Relaxed structures from a DFT study of benzene adsorbed on Si(100)-(2×1), with one H on each dimer atom

They can include metastable forms and reference structures, such as a clean host or a free molecule. Learned potentials proposed many of the starting structures, and made any amorphous part.

A slab (C6H30Si56), relaxed in r2SCAN+rVV10 with the first 32 atoms held:
92
Lattice="10.8715 0 0 0 10.8715 0 0 0 31" pbc="T T F"
H 0.806 0.806 5.006
H 6.239 0.804 5
H 1.912 1.912 5.006
H 7.35 1.914 5
H 3.524 3.524 5.006
H 8.957 3.522 5
H 4.63 4.63 5.006
H 10.068 4.632 5
H 0.804 6.239 5
H 6.242 6.242 5.006
H 7.348 7.348 5.006
H 1.914 7.35 5
H 3.522 8.957 5
H 8.959 8.959 5.006
H 4.632 10.068 5
H 10.066 10.066 5.006
Si 0 0 5.928
Si 5.436 0 5.928
Si 2.718 2.718 5.928
Si 8.154 2.718 5.928
Si 0 5.436 5.928
Si 5.436 5.436 5.928
Si 2.718 8.154 5.928
Si 8.154 8.154 5.928
Si 4.077 1.359 7.287
Si 9.513 1.359 7.287
Si 1.359 4.077 7.287
Si 6.795 4.077 7.287
Si 4.077 6.795 7.287
Si 9.513 6.795 7.287
Si 1.359 9.513 7.287
Si 6.795 9.513 7.287
Si 8.131 0.023 8.644
Si 5.461 2.694 8.643
Si 10.848 2.741 8.645
Si 8.178 5.412 8.644
Si 2.695 5.46 8.644
Si 0.024 8.13 8.644
Si 5.413 8.177 8.644
Si 2.74 10.848 8.644
Si 1.358 1.358 9.918
Si 4.079 4.077 9.915
Si 6.795 6.793 9.917
Si 9.514 9.513 9.918
Si 6.797 1.359 10.085
Si 9.513 4.077 10.086
Si 1.359 6.795 10.086
Si 4.076 9.512 10.084
Si 10.87 0.001 11.236
Si 2.72 2.719 11.229
Si 5.436 5.435 11.234
Si 8.156 8.151 11.231
Si 5.436 0 11.483
Si 8.156 2.717 11.489
Si 0.002 5.435 11.487
Si 2.718 8.154 11.488
Si 9.593 1.286 12.733
Si 4.001 1.436 12.721
Si 1.436 3.995 12.723
Si 6.719 4.153 12.727
Si 4.154 6.716 12.727
Si 9.438 6.872 12.728
Si 6.872 9.434 12.719
Si 1.283 9.592 12.729
Si 2.214 0.511 13.945
Si 4.928 3.224 13.943
Si 3.223 4.926 13.943
Si 7.648 5.943 13.945
Si 5.944 7.646 13.942
Si 10.362 8.665 13.947
Si 8.655 10.365 13.941
Si 0.51 2.214 13.956
H 2.619 0.123 15.327
H 0.135 2.619 15.337
H 5.304 2.845 15.339
H 2.846 5.301 15.339
H 8.024 5.567 15.341
H 5.569 8.027 15.337
H 10.737 8.286 15.344
H 8.252 10.729 15.33
H 9.972 10.408 17.324
H 8.43 1.465 17.507
C 10.36 0.521 17.559
C 9.493 1.604 17.665
H 1.527 10.727 17.678
C 0.853 0.701 17.756
C 9.991 2.866 17.968
H 9.316 3.711 18.046
C 1.353 1.965 18.054
H 2.417 2.106 18.202
C 0.486 3.047 18.16
H 0.874 4.033 18.389

A slab (C6H30Si56), relaxed in r2SCAN+rVV10 with the first 32 atoms held:
92
Lattice="10.8715 0 0 0 10.8715 0 0 0 31" pbc="T T F"
H 0.806 0.806 5.006
H 6.239 0.804 5
H 1.912 1.912 5.006
H 7.35 1.914 5
H 3.524 3.524 5.006
H 8.957 3.522 5
H 4.63 4.63 5.006
H 10.068 4.632 5
H 0.804 6.239 5
H 6.242 6.242 5.006
H 7.348 7.348 5.006
H 1.914 7.35 5
H 3.522 8.957 5
H 8.959 8.959 5.006
H 4.632 10.068 5
H 10.066 10.066 5.006
Si 0 0 5.928
Si 5.436 0 5.928
Si 2.718 2.718 5.928
Si 8.154 2.718 5.928
Si 0 5.436 5.928
Si 5.436 5.436 5.928
Si 2.718 8.154 5.928
Si 8.154 8.154 5.928
Si 4.077 1.359 7.287
Si 9.513 1.359 7.287
Si 1.359 4.077 7.287
Si 6.795 4.077 7.287
Si 4.077 6.795 7.287
Si 9.513 6.795 7.287
Si 1.359 9.513 7.287
Si 6.795 9.513 7.287
Si 8.131 0.024 8.644
Si 5.46 2.695 8.643
Si 10.849 2.741 8.644
Si 8.177 5.412 8.644
Si 2.695 5.459 8.644
Si 0.025 8.13 8.643
Si 5.413 8.177 8.644
Si 2.742 10.848 8.644
Si 1.359 1.358 9.917
Si 4.079 4.077 9.918
Si 6.795 6.794 9.918
Si 9.515 9.513 9.915
Si 6.796 1.361 10.085
Si 9.512 4.077 10.085
Si 1.36 6.795 10.085
Si 4.077 9.512 10.085
Si 0.001 0 11.234
Si 2.721 2.715 11.231
Si 5.434 5.437 11.236
Si 8.158 8.153 11.228
Si 5.438 0.001 11.484
Si 8.154 2.72 11.488
Si -0.001 5.436 11.485
Si 2.719 8.153 11.487
Si 9.589 1.281 12.727
Si 4.003 1.436 12.727
Si 1.437 3.998 12.719
Si 6.719 4.157 12.729
Si 4.155 6.721 12.731
Si 9.436 6.871 12.726
Si 6.875 9.434 12.715
Si 1.284 9.589 12.727
Si 2.213 0.507 13.945
Si 0.509 2.211 13.943
Si 4.928 3.228 13.947
Si 3.222 4.927 13.941
Si 7.644 5.951 13.948
Si 5.943 7.657 13.945
Si 10.365 8.661 13.945
Si 8.658 10.362 13.944
H 2.592 0.132 15.341
H 0.133 2.594 15.337
H 5.306 2.848 15.342
H 2.821 5.288 15.333
H 8.035 5.565 15.336
H 5.57 8.074 15.321
H 10.744 8.283 15.34
H 8.276 10.739 15.338
H 2.84 6.921 17.261
H 4.669 5.263 17.444
C 3.848 7.249 17.488
C 4.875 6.317 17.592
H 3.311 9.326 17.589
C 4.112 8.601 17.673
C 6.168 6.739 17.887
H 6.968 6.014 17.972
C 5.406 9.023 17.96
C 6.433 8.092 18.069
H 5.614 10.078 18.097
H 7.441 8.421 18.294

A slab (C6H30Si56), relaxed in r2SCAN+rVV10 with the first 32 atoms held:
92
Lattice="10.8715 0 0 0 10.8715 0 0 0 31" pbc="T T F"
H 0.806 0.806 5.006
H 6.239 0.804 5
H 1.912 1.912 5.006
H 7.35 1.914 5
H 3.524 3.524 5.006
H 8.957 3.522 5
H 4.63 4.63 5.006
H 10.068 4.632 5
H 0.804 6.239 5
H 6.242 6.242 5.006
H 7.348 7.348 5.006
H 1.914 7.35 5
H 3.522 8.957 5
H 8.959 8.959 5.006
H 4.632 10.068 5
H 10.066 10.066 5.006
Si 0 0 5.928
Si 5.436 0 5.928
Si 2.718 2.718 5.928
Si 8.154 2.718 5.928
Si 0 5.436 5.928
Si 5.436 5.436 5.928
Si 2.718 8.154 5.928
Si 8.154 8.154 5.928
Si 4.077 1.359 7.287
Si 9.513 1.359 7.287
Si 1.359 4.077 7.287
Si 6.795 4.077 7.287
Si 4.077 6.795 7.287
Si 9.513 6.795 7.287
Si 1.359 9.513 7.287
Si 6.795 9.513 7.287
Si 8.13 0.025 8.645
Si 5.459 2.696 8.644
Si 10.847 2.742 8.644
Si 8.176 5.413 8.643
Si 2.694 5.46 8.644
Si 0.024 8.131 8.643
Si 5.412 8.178 8.644
Si 2.741 10.848 8.643
Si 1.359 1.357 9.915
Si 4.077 4.079 9.918
Si 6.794 6.794 9.918
Si 9.514 9.514 9.917
Si 6.794 1.362 10.085
Si 9.51 4.077 10.085
Si 1.358 6.796 10.085
Si 4.076 9.514 10.085
Si -0.001 0.002 11.235
Si 2.718 2.715 11.229
Si 5.434 5.44 11.237
Si 8.156 8.153 11.23
Si 5.434 0.004 11.485
Si 8.15 2.721 11.49
Si 10.869 5.436 11.483
Si 2.718 8.155 11.486
Si 9.589 1.285 12.728
Si 4 1.44 12.728
Si 1.437 4 12.714
Si 6.712 4.156 12.732
Si 4.149 6.72 12.73
Si 9.434 6.871 12.727
Si 6.873 9.438 12.718
Si 1.282 9.591 12.727
Si 2.209 0.51 13.945
Si 0.509 2.216 13.943
Si 3.211 4.934 13.944
Si 7.641 5.948 13.948
Si 5.941 7.655 13.94
Si 10.363 8.662 13.944
Si 8.66 10.365 13.942
Si 4.917 3.234 13.951
H 2.587 0.132 15.341
H 0.134 2.598 15.338
H 5.297 2.85 15.344
H 2.791 5.311 15.318
H 8.017 5.575 15.345
H 5.578 8.057 15.33
H 10.739 8.286 15.34
H 8.278 10.739 15.337
H 3.669 8.204 17.192
H 5.453 6.506 17.441
C 3.413 7.18 17.44
H 1.3 7.563 17.507
C 4.415 6.226 17.579
C 2.081 6.82 17.616
C 4.086 4.912 17.893
C 1.752 5.505 17.928
H 4.867 4.168 17.998
C 2.754 4.551 18.065
H 0.714 5.224 18.06
H 2.497 3.526 18.304

A slab (C6H30Si56), relaxed in r2SCAN+rVV10 with the first 32 atoms held:
92
Lattice="10.8715 0 0 0 10.8715 0 0 0 31" pbc="T T F"
H 0.806 0.806 5.006
H 6.239 0.804 5
H 1.912 1.912 5.006
H 7.35 1.914 5
H 3.524 3.524 5.006
H 8.957 3.522 5
H 4.63 4.63 5.006
H 10.068 4.632 5
H 0.804 6.239 5
H 6.242 6.242 5.006
H 7.348 7.348 5.006
H 1.914 7.35 5
H 3.522 8.957 5
H 8.959 8.959 5.006
H 4.632 10.068 5
H 10.066 10.066 5.006
Si 0 0 5.928
Si 5.436 0 5.928
Si 2.718 2.718 5.928
Si 8.154 2.718 5.928
Si 0 5.436 5.928
Si 5.436 5.436 5.928
Si 2.718 8.154 5.928
Si 8.154 8.154 5.928
Si 4.077 1.359 7.287
Si 9.513 1.359 7.287
Si 1.359 4.077 7.287
Si 6.795 4.077 7.287
Si 4.077 6.795 7.287
Si 9.513 6.795 7.287
Si 1.359 9.513 7.287
Si 6.795 9.513 7.287
Si 8.131 0.023 8.645
Si 5.459 2.695 8.644
Si 10.849 2.741 8.643
Si 8.178 5.412 8.642
Si 2.695 5.459 8.644
Si 0.024 8.13 8.644
Si 5.413 8.177 8.643
Si 2.742 10.848 8.642
Si 1.361 1.358 9.915
Si 4.077 4.076 9.918
Si 6.795 6.793 9.915
Si 9.513 9.512 9.919
Si 6.795 1.359 10.085
Si 9.512 4.077 10.083
Si 1.359 6.795 10.085
Si 4.077 9.514 10.083
Si 0.003 0.001 11.231
Si 2.718 2.717 11.233
Si 5.437 5.435 11.233
Si 8.153 8.151 11.231
Si 5.436 -0.001 11.486
Si 8.155 2.718 11.485
Si 10.87 5.435 11.485
Si 2.719 8.155 11.484
Si 9.59 1.28 12.721
Si 4 1.434 12.727
Si 1.433 3.998 12.724
Si 6.72 4.154 12.727
Si 4.155 6.72 12.723
Si 9.436 6.871 12.726
Si 6.873 9.436 12.722
Si 1.282 9.589 12.725
Si 2.209 0.507 13.945
Si 0.504 2.209 13.944
Si 4.923 3.231 13.939
Si 3.221 4.933 13.938
Si 7.646 5.945 13.946
Si 5.943 7.649 13.943
Si 10.362 8.663 13.942
Si 8.661 10.364 13.937
H 2.588 0.13 15.341
H 0.129 2.59 15.339
H 5.288 2.865 15.34
H 2.847 5.308 15.335
H 8.023 5.566 15.342
H 5.56 8.022 15.337
H 10.74 8.286 15.338
H 8.283 10.745 15.32
H 5.411 0.894 16.968
H 7.161 2.643 17.019
C 6.421 0.642 17.273
C 7.404 1.625 17.302
H 5.967 9.441 17.609
C 6.733 10.207 17.631
C 8.7 1.301 17.689
H 9.466 2.067 17.71
C 8.03 9.882 18.014
C 9.014 10.865 18.043
H 8.275 8.862 18.288
H 10.025 10.611 18.339
